Relaxed point defects in In3Pt5 (Cmmm)

Each is one defect in a periodic cell, named by the atoms that it adds and removes. Nearby atoms may have rearranged, and its site needn't be the most stable one. Unless it was free, the lattice is the bulk crystal's, which may come from another functional.

One Pt vacancy (In24Pt39), relaxed in r2SCAN:
63
Lattice="7.8484 -8.2448 0 -7.8484 0 8.3505 -15.6969 -16.4896 16.701" pbc="T T T"
In 3.924 -6.442 2.104
In -0.011 -2.315 2.09
Pt 1.971 -10.305 4.197
In 0 -8.245 4.175
In -3.924 -4.122 4.175
Pt 0 -4.122 4.175
In -3.924 -6.442 6.246
In -0.011 -10.56 6.261
Pt -1.755 -8.245 6.257
Pt 1.759 -8.245 6.274
Pt -5.687 -4.114 6.264
Pt -2.162 -4.114 6.264
In -3.924 -12.355 8.351
Pt -5.884 -10.302 8.351
Pt -1.964 -10.302 8.351
Pt -3.924 -8.245 8.351
Pt -5.884 -6.188 8.351
Pt -1.964 -6.188 8.351
Pt -7.848 -4.122 8.351
In -3.924 -4.135 8.351
In -3.924 -14.778 10.3
Pt -5.687 -12.376 10.437
Pt -2.162 -12.376 10.437
In -7.837 -10.56 10.44
Pt -9.608 -8.245 10.427
Pt -6.093 -8.245 10.444
In -7.837 -5.93 10.44
In -3.924 -10.047 10.455
In -7.848 -16.49 12.526
Pt -3.924 -16.49 12.489
Pt -9.82 -14.43 12.548
Pt -5.877 -14.43 12.504
In -11.773 -12.367 12.526
Pt -7.848 -12.367 12.526
Pt -9.82 -10.305 12.504
Pt -9.82 -6.185 12.504
In -7.837 -18.804 14.611
Pt -9.608 -16.49 14.625
Pt -6.093 -16.49 14.608
In -7.837 -14.175 14.611
Pt -13.535 -12.376 14.615
Pt -10.01 -12.376 14.615
In -11.773 -10.047 14.597
In -11.773 -14.778 14.751
Pt -13.722 -18.559 16.701
Pt -9.823 -18.559 16.701
In -15.682 -16.49 16.701
In -7.863 -16.49 16.701
Pt -13.722 -14.42 16.701
Pt -9.823 -14.42 16.701
Pt -15.697 -12.367 16.701
In -11.773 -18.201 18.651
Pt -13.535 -20.603 18.787
Pt -10.01 -20.603 18.787
Pt -17.452 -16.49 18.794
Pt -13.938 -16.49 18.777
In -15.708 -14.175 18.791
Pt -13.726 -22.675 20.898
Pt -17.668 -18.549 20.898
Pt -13.726 -18.549 20.854
Pt -19.621 -16.49 20.914
In -15.708 -22.42 22.962
In -19.621 -18.201 23.102
